Relaxed structures from a DFT study of SiH3(NiPr2) adsorbed on bare Ru(0001)

They can include metastable forms and reference structures, such as a clean host or a free molecule. Learned potentials proposed many of the starting structures, and made any amorphous part.

A slab (C6H17NRu64Si), relaxed in r2SCAN+rVV10 with the first 32 atoms held:
89
Lattice="10.788 0 0 -5.394 9.3427 0 0 0 27" pbc="T T F"
Ru 0 1.557 5
Ru 2.697 1.557 5
Ru 5.394 1.557 5
Ru 8.091 1.557 5
Ru -1.349 3.893 5
Ru 1.349 3.893 5
Ru 4.045 3.893 5
Ru 6.743 3.893 5
Ru -2.697 6.229 5
Ru 0 6.229 5
Ru 2.697 6.229 5
Ru 5.394 6.229 5
Ru -4.045 8.564 5
Ru -1.349 8.564 5
Ru 1.349 8.564 5
Ru 4.045 8.564 5
Ru 1.349 0.779 7.126
Ru 4.045 0.779 7.126
Ru 6.743 0.779 7.126
Ru 9.44 0.779 7.126
Ru 0 3.114 7.126
Ru 2.697 3.114 7.126
Ru 5.394 3.114 7.126
Ru 8.091 3.114 7.126
Ru -1.349 5.45 7.126
Ru 1.349 5.45 7.126
Ru 4.045 5.45 7.126
Ru 6.743 5.45 7.126
Ru -2.697 7.786 7.126
Ru 0 7.786 7.126
Ru 2.697 7.786 7.126
Ru 5.394 7.786 7.126
Ru 0.006 1.553 9.247
Ru 2.708 1.554 9.248
Ru 5.402 1.551 9.248
Ru 1.358 3.885 9.242
Ru 4.052 3.887 9.249
Ru 6.753 3.887 9.246
Ru 0.009 6.224 9.25
Ru 2.705 6.224 9.246
Ru -4.036 8.558 9.247
Ru -1.34 8.559 9.245
Ru 1.357 8.558 9.246
Ru 4.055 8.559 9.243
Ru 8.101 1.551 9.251
Ru -1.339 3.888 9.252
Ru -2.687 6.226 9.25
Ru 5.402 6.225 9.25
Ru 1.358 0.779 11.315
Ru 4.063 0.779 11.294
Ru 6.745 0.772 11.299
Ru 9.422 0.776 11.294
Ru -0.01 3.12 11.301
Ru 2.723 3.117 11.29
Ru 5.395 3.111 11.299
Ru 8.096 3.114 11.299
Ru 6.747 5.449 11.298
Ru -1.349 5.451 11.297
Ru 1.351 5.451 11.3
Ru 4.055 5.452 11.294
Ru -2.687 7.772 11.297
Ru 0.002 7.787 11.299
Ru 2.701 7.785 11.296
Ru 5.391 7.764 11.292
H 1.324 0.963 13.279
H 0.237 2.912 13.661
H 2.344 4.327 13.945
H 0.802 5.194 13.959
H 9.815 1.017 14.148
H -3.471 8.137 14.144
H 5.006 8.7 14.066
C 1.185 0.779 14.423
C 1.418 4.472 14.512
C 10.532 0.314 14.581
H -2.203 9.279 14.577
C 0.636 3.172 14.672
C -3.244 9.004 14.77
H 4.15 2.543 15.049
N 1.484 2.03 15.068
H -1.18 4.204 15.202
H 1.662 4.927 15.473
H 10.296 0.178 15.64
C -0.552 3.403 15.601
H -1.167 2.514 15.72
H -3.348 8.71 15.816
Si 2.974 2.305 15.933
H -0.192 3.707 16.587
H 3.274 1.152 16.809
H 2.774 3.489 16.796

A slab (C6H17NRu64Si), relaxed in r2SCAN+rVV10 with the first 32 atoms held:
89
Lattice="10.788 0 0 -5.394 9.3427 0 0 0 27" pbc="T T F"
Ru 0 1.557 5
Ru 2.697 1.557 5
Ru 5.394 1.557 5
Ru 8.091 1.557 5
Ru -1.349 3.893 5
Ru 1.349 3.893 5
Ru 4.045 3.893 5
Ru 6.743 3.893 5
Ru -2.697 6.229 5
Ru 0 6.229 5
Ru 2.697 6.229 5
Ru 5.394 6.229 5
Ru -4.045 8.564 5
Ru -1.349 8.564 5
Ru 1.349 8.564 5
Ru 4.045 8.564 5
Ru 1.349 0.779 7.126
Ru 4.045 0.779 7.126
Ru 6.743 0.779 7.126
Ru 9.44 0.779 7.126
Ru 0 3.114 7.126
Ru 2.697 3.114 7.126
Ru 5.394 3.114 7.126
Ru 8.091 3.114 7.126
Ru -1.349 5.45 7.126
Ru 1.349 5.45 7.126
Ru 4.045 5.45 7.126
Ru 6.743 5.45 7.126
Ru -2.697 7.786 7.126
Ru 0 7.786 7.126
Ru 2.697 7.786 7.126
Ru 5.394 7.786 7.126
Ru 2.708 1.55 9.245
Ru 5.402 1.549 9.243
Ru 0.011 1.552 9.25
Ru 1.357 3.891 9.245
Ru 4.054 3.888 9.245
Ru 6.751 3.89 9.244
Ru -2.688 6.223 9.25
Ru 2.704 6.223 9.243
Ru 5.406 6.223 9.243
Ru 8.099 1.552 9.25
Ru -1.34 3.89 9.25
Ru 0.009 6.223 9.251
Ru -4.037 8.56 9.254
Ru -1.34 8.559 9.252
Ru 1.357 8.56 9.252
Ru 4.054 8.558 9.251
Ru 1.35 0.785 11.293
Ru 4.049 0.8 11.29
Ru 6.754 0.789 11.294
Ru 9.444 0.773 11.297
Ru 0.01 3.109 11.299
Ru 2.704 3.11 11.296
Ru 5.394 3.107 11.295
Ru 8.088 3.107 11.298
Ru -1.343 5.425 11.297
Ru 1.368 5.437 11.29
Ru 4.05 5.45 11.297
Ru 6.733 5.438 11.291
Ru -2.711 7.784 11.317
Ru 0.019 7.785 11.32
Ru 2.716 7.782 11.293
Ru 5.385 7.781 11.294
H -0.012 7.218 13.408
H -2.678 7.197 13.468
H -1.317 5.493 13.631
H -0.244 3.301 13.971
H 8.059 3.478 14.006
H -0.094 8.919 13.997
H -2.619 8.879 14.082
C -0.069 7.872 14.31
C -2.595 7.828 14.38
H 0.776 4.611 14.597
C -1.357 5.032 14.647
H 7.259 4.953 14.579
C -0.17 4.083 14.739
C 8.107 4.285 14.749
H 0.858 7.69 14.858
H -3.482 7.608 14.977
C -1.306 7.503 15.13
N -1.271 6.127 15.624
H -0.146 3.575 15.709
H 8 3.835 15.739
H -1.294 8.145 16.02
Si -0.798 5.838 17.256
H 0.674 5.763 17.484
H -1.378 4.556 17.726
H -1.32 6.966 18.066

A slab (C6H17NRu64Si), relaxed in r2SCAN+rVV10 with the first 32 atoms held:
89
Lattice="10.788 0 0 -5.394 9.3427 0 0 0 27" pbc="T T F"
Ru 0 1.557 5
Ru 2.697 1.557 5
Ru 5.394 1.557 5
Ru 8.091 1.557 5
Ru -1.349 3.893 5
Ru 1.349 3.893 5
Ru 4.045 3.893 5
Ru 6.743 3.893 5
Ru -2.697 6.229 5
Ru 0 6.229 5
Ru 2.697 6.229 5
Ru 5.394 6.229 5
Ru -4.045 8.564 5
Ru -1.349 8.564 5
Ru 1.349 8.564 5
Ru 4.045 8.564 5
Ru 1.349 0.779 7.126
Ru 4.045 0.779 7.126
Ru 6.743 0.779 7.126
Ru 9.44 0.779 7.126
Ru 0 3.114 7.126
Ru 2.697 3.114 7.126
Ru 5.394 3.114 7.126
Ru 8.091 3.114 7.126
Ru -1.349 5.45 7.126
Ru 1.349 5.45 7.126
Ru 4.045 5.45 7.126
Ru 6.743 5.45 7.126
Ru -2.697 7.786 7.126
Ru 0 7.786 7.126
Ru 2.697 7.786 7.126
Ru 5.394 7.786 7.126
Ru 0.017 1.556 9.241
Ru 8.091 1.556 9.244
Ru -1.341 3.883 9.239
Ru 4.054 3.88 9.249
Ru -2.692 6.228 9.243
Ru 0.01 6.228 9.244
Ru 2.707 6.222 9.235
Ru 5.395 6.223 9.237
Ru -4.041 8.566 9.248
Ru -1.34 8.563 9.239
Ru 1.361 8.563 9.247
Ru 4.052 8.553 9.222
Ru 2.71 1.553 9.257
Ru 5.396 1.556 9.256
Ru 1.351 3.885 9.25
Ru 6.754 3.883 9.251
Ru 1.384 0.8 11.296
Ru 4.05 0.77 11.293
Ru 6.718 0.798 11.296
Ru 0.017 3.138 11.292
Ru 2.699 3.116 11.293
Ru 5.402 3.118 11.293
Ru 8.081 3.136 11.289
Ru -1.345 5.44 11.287
Ru 1.348 5.432 11.306
Ru 4.048 5.419 11.291
Ru 6.748 5.432 11.305
Ru -2.672 7.788 11.309
Ru -0.015 7.79 11.311
Ru 9.447 0.863 11.375
Ru 2.652 7.748 11.373
Ru 5.448 7.754 11.365
H 1.367 7.022 12.424
H 6.721 7.024 12.419
H 9.438 1.081 13.034
Si 4.053 8.602 13.064
H 4.095 6.385 14.296
H 0.001 1.533 14.725
N 4.081 8.403 14.743
H 8.167 1.532 14.779
C 4.11 6.999 15.209
H 6.266 6.899 15.313
H 1.964 6.835 15.417
H 0.868 0.346 15.704
C -0.024 0.973 15.663
C 8.232 0.975 15.717
C 9.499 0.124 15.764
H 7.343 0.349 15.801
C 5.404 6.677 15.945
C 2.862 6.646 16.009
H 5.431 5.617 16.205
H 2.879 5.588 16.279
H 0.016 1.694 16.482
H 8.231 1.698 16.535
H 4.125 8.954 16.73
H 2.798 7.224 16.934
H 5.495 7.248 16.872

A slab (C6H17NRu64Si), relaxed in r2SCAN+rVV10 with the first 32 atoms held:
89
Lattice="10.788 0 0 -5.394 9.3427 0 0 0 27" pbc="T T F"
Ru 0 1.557 5
Ru 2.697 1.557 5
Ru 5.394 1.557 5
Ru 8.091 1.557 5
Ru -1.349 3.893 5
Ru 1.349 3.893 5
Ru 4.045 3.893 5
Ru 6.743 3.893 5
Ru -2.697 6.229 5
Ru 0 6.229 5
Ru 2.697 6.229 5
Ru 5.394 6.229 5
Ru -4.045 8.564 5
Ru -1.349 8.564 5
Ru 1.349 8.564 5
Ru 4.045 8.564 5
Ru 1.349 0.779 7.126
Ru 4.045 0.779 7.126
Ru 6.743 0.779 7.126
Ru 9.44 0.779 7.126
Ru 0 3.114 7.126
Ru 2.697 3.114 7.126
Ru 5.394 3.114 7.126
Ru 8.091 3.114 7.126
Ru -1.349 5.45 7.126
Ru 1.349 5.45 7.126
Ru 4.045 5.45 7.126
Ru 6.743 5.45 7.126
Ru -2.697 7.786 7.126
Ru 0 7.786 7.126
Ru 2.697 7.786 7.126
Ru 5.394 7.786 7.126
Ru 0.007 1.547 9.238
Ru 2.703 1.559 9.245
Ru 5.403 1.556 9.238
Ru 8.098 1.555 9.239
Ru -1.347 3.888 9.241
Ru 1.361 3.892 9.237
Ru -2.692 6.225 9.245
Ru 0.006 6.219 9.243
Ru 2.705 6.224 9.237
Ru -4.048 8.561 9.239
Ru -1.346 8.56 9.236
Ru 1.36 8.561 9.242
Ru 4.051 8.552 9.235
Ru 4.06 3.891 9.255
Ru 6.742 3.894 9.253
Ru 5.405 6.215 9.254
Ru 4.081 0.758 11.311
Ru 6.716 0.781 11.304
Ru 2.728 3.138 11.314
Ru 5.414 3.117 11.292
Ru 8.066 3.127 11.294
Ru 4.044 5.45 11.29
Ru 6.755 5.448 11.293
Ru -1.361 5.463 11.311
Ru 1.371 5.46 11.304
Ru -2.693 7.781 11.287
Ru -0.009 7.792 11.284
Ru 2.688 7.759 11.305
Ru 5.41 7.761 11.292
Ru 1.396 0.742 11.374
Ru 9.395 0.739 11.374
Ru 0.003 3.183 11.36
H 8.112 0.014 12.407
H 2.74 1.453 12.39
H 0.003 4.644 12.425
Si -0.063 1.57 13.065
H 1.632 3.032 14.351
H 4.349 8.515 14.526
H 8.182 1.231 14.735
N 0.117 1.687 14.743
C 1.188 2.572 15.245
H 2.688 1.014 15.28
H -0.11 4.275 15.537
H 5.823 8.452 15.499
C 4.784 8.785 15.493
C 10.087 0.948 15.723
C 8.64 1.434 15.706
C 2.285 1.778 15.947
H 8.589 2.509 15.885
C 0.63 3.703 16.1
H 3.098 2.443 16.242
H 4.235 8.245 16.267
H 1.435 4.377 16.398
H 8.053 0.922 16.471
H -0.277 1.169 16.707
H 1.912 1.287 16.849
H 0.159 3.324 17.009

The free adsorbate (C6H17NSi), relaxed in r2SCAN+rVV10:
25
C6H17NSi
Si 1.365 0.087 1.392
H 2.775 -0.267 1.086
H 0.931 -0.833 2.485
H 1.342 1.468 1.926
C 0.278 2.38 -0.837
C -0.529 1.177 -0.355
C -1.498 1.575 0.758
N 0.35 0.049 0.003
C 0.068 -1.199 -0.716
C 1.229 -2.179 -0.613
C -1.232 -1.856 -0.251
H 0.897 2.778 -0.03
H 0.933 2.097 -1.661
H -0.384 3.181 -1.175
H -1.127 0.823 -1.202
H -0.959 1.991 1.611
H -2.071 0.714 1.105
H -2.197 2.336 0.405
H -0.042 -0.935 -1.778
H 1.385 -2.506 0.419
H 2.156 -1.738 -0.977
H 1.012 -3.07 -1.202
H -2.081 -1.18 -0.362
H -1.443 -2.756 -0.834
H -1.156 -2.138 0.802

A slab (C6H17NRu64Si), relaxed in rev-vdW-DF2 with the first 32 atoms held:
89
Lattice="10.8452 0 0 -5.4226 9.3922 0 0 0 27.1431" pbc="T T F"
Ru 0 1.565 5.026
Ru 2.711 1.565 5.026
Ru 5.423 1.565 5.026
Ru 8.134 1.565 5.026
Ru -1.356 3.914 5.026
Ru 1.356 3.914 5.026
Ru 4.066 3.914 5.026
Ru 6.779 3.914 5.026
Ru -2.711 6.262 5.026
Ru 0 6.262 5.026
Ru 2.711 6.262 5.026
Ru 5.423 6.262 5.026
Ru -4.066 8.609 5.026
Ru -1.356 8.609 5.026
Ru 1.356 8.609 5.026
Ru 4.066 8.609 5.026
Ru 1.356 0.783 7.164
Ru 4.066 0.783 7.164
Ru 6.779 0.783 7.164
Ru 9.49 0.783 7.164
Ru 0 3.131 7.164
Ru 2.711 3.131 7.164
Ru 5.423 3.131 7.164
Ru 8.134 3.131 7.164
Ru -1.356 5.479 7.164
Ru 1.356 5.479 7.164
Ru 4.066 5.479 7.164
Ru 6.779 5.479 7.164
Ru -2.711 7.827 7.164
Ru 0 7.827 7.164
Ru 2.711 7.827 7.164
Ru 5.423 7.827 7.164
Ru 0.005 1.562 9.296
Ru 2.72 1.563 9.297
Ru 5.428 1.56 9.296
Ru 8.142 1.56 9.298
Ru -1.348 3.909 9.299
Ru 1.362 3.907 9.29
Ru 4.072 3.908 9.296
Ru 6.786 3.909 9.293
Ru -2.704 6.26 9.297
Ru 0.007 6.258 9.296
Ru 2.718 6.258 9.292
Ru 5.429 6.259 9.298
Ru -4.06 8.604 9.295
Ru -1.349 8.606 9.292
Ru 1.362 8.605 9.294
Ru 4.075 8.606 9.29
Ru 1.364 0.783 11.383
Ru 4.084 0.784 11.356
Ru 6.78 0.777 11.36
Ru 9.475 0.783 11.354
Ru -0.009 3.137 11.359
Ru 2.729 3.136 11.354
Ru 5.423 3.128 11.36
Ru 8.139 3.129 11.36
Ru -1.351 5.477 11.359
Ru 1.355 5.479 11.358
Ru 4.072 5.481 11.356
Ru 6.78 5.478 11.359
Ru -2.703 7.812 11.357
Ru 0.002 7.827 11.36
Ru 2.715 7.825 11.357
Ru 5.416 7.808 11.354
H 1.415 0.827 13.389
H 0.3 2.739 13.967
H 2.43 4.126 14.079
H -3.346 8.01 14.115
H 5.159 8.576 14.156
H 0.912 5.023 14.291
H 9.996 0.839 14.404
C 1.332 0.589 14.544
H -2.064 9.142 14.581
C 10.741 0.104 14.742
C 1.568 4.268 14.754
C -3.104 8.848 14.79
C 0.783 2.968 14.948
N 1.657 1.806 15.241
H 4.343 2.273 15.204
H -0.98 3.993 15.688
H 1.93 4.683 15.706
H -3.174 8.482 15.825
H 5.143 9.272 15.807
C -0.316 3.17 15.995
Si 3.171 2.027 16.103
H -0.927 2.269 16.134
H 3.458 0.835 16.945
H 2.993 3.196 17.005
H 0.133 3.434 16.965

A slab (C6H17NRu64Si), relaxed in vdW-DF2 with the first 32 atoms held:
89
Lattice="11.1785 0 0 -5.5893 9.6809 0 0 0 27.9774" pbc="T T F"
Ru 0 1.613 5.181
Ru 2.795 1.613 5.181
Ru 5.589 1.613 5.181
Ru 8.384 1.613 5.181
Ru -1.398 4.034 5.181
Ru 1.398 4.034 5.181
Ru 4.191 4.034 5.181
Ru 6.987 4.034 5.181
Ru -2.795 6.455 5.181
Ru 0 6.455 5.181
Ru 2.795 6.455 5.181
Ru 5.589 6.455 5.181
Ru -4.191 8.874 5.181
Ru -1.398 8.874 5.181
Ru 1.398 8.874 5.181
Ru 4.191 8.874 5.181
Ru 1.398 0.807 7.384
Ru 4.191 0.807 7.384
Ru 6.987 0.807 7.384
Ru 9.782 0.807 7.384
Ru 0 3.227 7.384
Ru 2.795 3.227 7.384
Ru 5.589 3.227 7.384
Ru 8.384 3.227 7.384
Ru -1.398 5.647 7.384
Ru 1.398 5.647 7.384
Ru 4.191 5.647 7.384
Ru 6.987 5.647 7.384
Ru -2.795 8.068 7.384
Ru 0 8.068 7.384
Ru 2.795 8.068 7.384
Ru 5.589 8.068 7.384
Ru 0.007 1.609 9.583
Ru 2.801 1.61 9.585
Ru 5.595 1.609 9.581
Ru 8.391 1.609 9.582
Ru -1.391 4.029 9.582
Ru 1.403 4.029 9.576
Ru 4.197 4.029 9.581
Ru 6.993 4.03 9.579
Ru -2.788 6.451 9.581
Ru 0.007 6.45 9.58
Ru 2.801 6.45 9.578
Ru 5.595 6.451 9.582
Ru -4.186 8.871 9.582
Ru -1.391 8.871 9.578
Ru 1.403 8.87 9.58
Ru 4.199 8.871 9.577
Ru 1.404 0.807 11.727
Ru 4.207 0.808 11.703
Ru 6.989 0.803 11.707
Ru 9.771 0.807 11.702
Ru -0.008 3.23 11.702
Ru 2.807 3.231 11.703
Ru 5.59 3.224 11.706
Ru 8.389 3.226 11.706
Ru -1.393 5.645 11.705
Ru 1.396 5.648 11.703
Ru 4.196 5.649 11.704
Ru 6.988 5.646 11.705
Ru -2.787 8.054 11.702
Ru 0.002 8.067 11.705
Ru 2.798 8.066 11.705
Ru 5.583 8.053 11.702
H 1.497 0.739 14.11
H -3.241 8.215 14.646
H 0.352 2.566 14.734
H 2.479 3.899 14.652
H 5.491 8.647 14.796
H 1.046 4.88 14.986
C 1.465 0.429 15.196
H 10.443 0.555 15.217
H -2.045 9.396 15.176
C 1.695 4.096 15.389
C -3.053 9.017 15.366
C 5.646 9.519 15.44
C 0.866 2.822 15.669
N 1.73 1.638 16.001
H 2.163 4.487 16.296
H 4.387 2.068 16.42
H -0.863 3.913 16.423
H -3.085 8.578 16.366
H 5.549 9.204 16.484
C -0.214 3.092 16.742
H -0.833 2.21 16.912
Si 3.09 1.806 17.1
H 0.247 3.374 17.692
H 3.248 0.586 17.92
H 2.797 2.946 17.993

A slab (C6H17NRu64Si), relaxed in rev-vdW-DF2 with the first 32 atoms held:
89
Lattice="10.8452 0 0 -5.4226 9.3922 0 0 0 27.1431" pbc="T T F"
Ru 0 1.565 5.026
Ru 2.711 1.565 5.026
Ru 5.423 1.565 5.026
Ru 8.134 1.565 5.026
Ru -1.356 3.914 5.026
Ru 1.356 3.914 5.026
Ru 4.066 3.914 5.026
Ru 6.779 3.914 5.026
Ru -2.711 6.262 5.026
Ru 0 6.262 5.026
Ru 2.711 6.262 5.026
Ru 5.423 6.262 5.026
Ru -4.066 8.609 5.026
Ru -1.356 8.609 5.026
Ru 1.356 8.609 5.026
Ru 4.066 8.609 5.026
Ru 1.356 0.783 7.164
Ru 4.066 0.783 7.164
Ru 6.779 0.783 7.164
Ru 9.49 0.783 7.164
Ru 0 3.131 7.164
Ru 2.711 3.131 7.164
Ru 5.423 3.131 7.164
Ru 8.134 3.131 7.164
Ru -1.356 5.479 7.164
Ru 1.356 5.479 7.164
Ru 4.066 5.479 7.164
Ru 6.779 5.479 7.164
Ru -2.711 7.827 7.164
Ru 0 7.827 7.164
Ru 2.711 7.827 7.164
Ru 5.423 7.827 7.164
Ru 0.006 1.556 9.288
Ru 2.716 1.568 9.293
Ru 5.431 1.565 9.286
Ru 8.139 1.565 9.286
Ru -1.356 3.91 9.289
Ru 1.367 3.913 9.286
Ru 4.079 3.912 9.301
Ru 6.778 3.914 9.3
Ru -2.707 6.259 9.293
Ru 0.005 6.253 9.292
Ru 2.719 6.258 9.286
Ru 5.432 6.25 9.302
Ru -4.07 8.606 9.287
Ru -1.354 8.605 9.284
Ru 1.365 8.606 9.29
Ru 4.072 8.597 9.284
Ru -2.707 7.822 11.349
Ru -0.011 7.833 11.347
Ru 1.402 0.746 11.431
Ru 9.446 0.745 11.431
Ru 4.103 0.761 11.371
Ru 6.752 0.786 11.365
Ru 5.442 3.133 11.353
Ru 8.109 3.144 11.356
Ru 0.003 3.194 11.417
Ru 2.741 3.155 11.377
Ru -1.369 5.493 11.371
Ru 1.378 5.489 11.365
Ru 4.066 5.479 11.351
Ru 6.79 5.478 11.354
Ru 2.702 7.8 11.367
Ru 5.439 7.802 11.354
H 8.148 0.012 12.473
H 2.761 1.478 12.451
H 0.003 4.678 12.486
Si -0.065 1.577 13.138
H 1.681 3.004 14.408
H 4.436 8.527 14.616
H 8.252 1.18 14.838
N 0.141 1.677 14.826
H 2.72 0.969 15.347
C 1.232 2.554 15.315
H -0.047 4.288 15.603
H 5.919 8.484 15.6
C 4.869 8.809 15.59
C 10.182 0.927 15.816
C 8.723 1.396 15.81
C 2.33 1.751 16.015
H 8.658 2.479 15.986
C 0.696 3.705 16.167
H 3.162 2.414 16.295
H 4.322 8.261 16.371
H 1.519 4.377 16.452
H 8.147 0.876 16.589
H -0.233 1.157 16.804
H 1.961 1.271 16.935
H 0.225 3.34 17.093

A slab (C6H17NRu64Si), relaxed in vdW-DF2 with the first 32 atoms held:
89
Lattice="11.1785 0 0 -5.5893 9.6809 0 0 0 27.9774" pbc="T T F"
Ru 0 1.613 5.181
Ru 2.795 1.613 5.181
Ru 5.589 1.613 5.181
Ru 8.384 1.613 5.181
Ru -1.398 4.034 5.181
Ru 1.398 4.034 5.181
Ru 4.191 4.034 5.181
Ru 6.987 4.034 5.181
Ru -2.795 6.455 5.181
Ru 0 6.455 5.181
Ru 2.795 6.455 5.181
Ru 5.589 6.455 5.181
Ru -4.191 8.874 5.181
Ru -1.398 8.874 5.181
Ru 1.398 8.874 5.181
Ru 4.191 8.874 5.181
Ru 1.398 0.807 7.384
Ru 4.191 0.807 7.384
Ru 6.987 0.807 7.384
Ru 9.782 0.807 7.384
Ru 0 3.227 7.384
Ru 2.795 3.227 7.384
Ru 5.589 3.227 7.384
Ru 8.384 3.227 7.384
Ru -1.398 5.647 7.384
Ru 1.398 5.647 7.384
Ru 4.191 5.647 7.384
Ru 6.987 5.647 7.384
Ru -2.795 8.068 7.384
Ru 0 8.068 7.384
Ru 2.795 8.068 7.384
Ru 5.589 8.068 7.384
Ru 0.006 1.603 9.577
Ru 2.799 1.616 9.577
Ru 5.598 1.613 9.57
Ru 8.391 1.611 9.571
Ru -1.395 4.03 9.574
Ru 1.407 4.033 9.573
Ru 4.205 4.032 9.585
Ru 6.985 4.036 9.583
Ru 0.005 6.445 9.578
Ru 2.803 6.45 9.569
Ru 5.6 6.441 9.586
Ru -2.791 6.451 9.576
Ru -4.197 8.874 9.572
Ru -1.395 8.87 9.568
Ru 1.406 8.871 9.575
Ru 4.196 8.863 9.568
Ru 4.237 0.775 11.721
Ru 6.955 0.815 11.714
Ru 5.613 3.228 11.696
Ru 8.351 3.244 11.697
Ru 2.831 3.262 11.723
Ru 4.185 5.648 11.695
Ru 7.005 5.647 11.698
Ru -1.416 5.661 11.72
Ru 1.431 5.653 11.714
Ru 2.786 8.034 11.714
Ru 5.608 8.036 11.697
Ru -2.791 8.063 11.692
Ru -0.017 8.08 11.692
Ru 1.447 0.766 11.796
Ru 9.738 0.764 11.798
Ru 0 3.294 11.787
H 8.388 0.009 12.808
H 2.878 1.53 12.777
H 0.002 4.835 12.823
Si -0.074 1.625 13.514
H 1.665 3.069 14.865
H 4.68 8.739 15.02
N 0.146 1.685 15.218
H 8.568 1.064 15.279
C 1.225 2.59 15.746
H 2.764 1.046 15.765
H -5.009 8.758 15.977
C 5.114 9.04 15.977
H -0.103 4.286 16.075
C 10.538 0.878 16.212
C 9.051 1.297 16.232
C 2.352 1.797 16.442
H 8.952 2.369 16.412
C 0.647 3.718 16.628
H 3.158 2.477 16.732
H 4.604 8.481 16.766
H 1.446 4.402 16.926
H 8.517 0.76 17.021
H -0.218 1.108 17.193
H 1.999 1.294 17.346
H 0.186 3.326 17.538
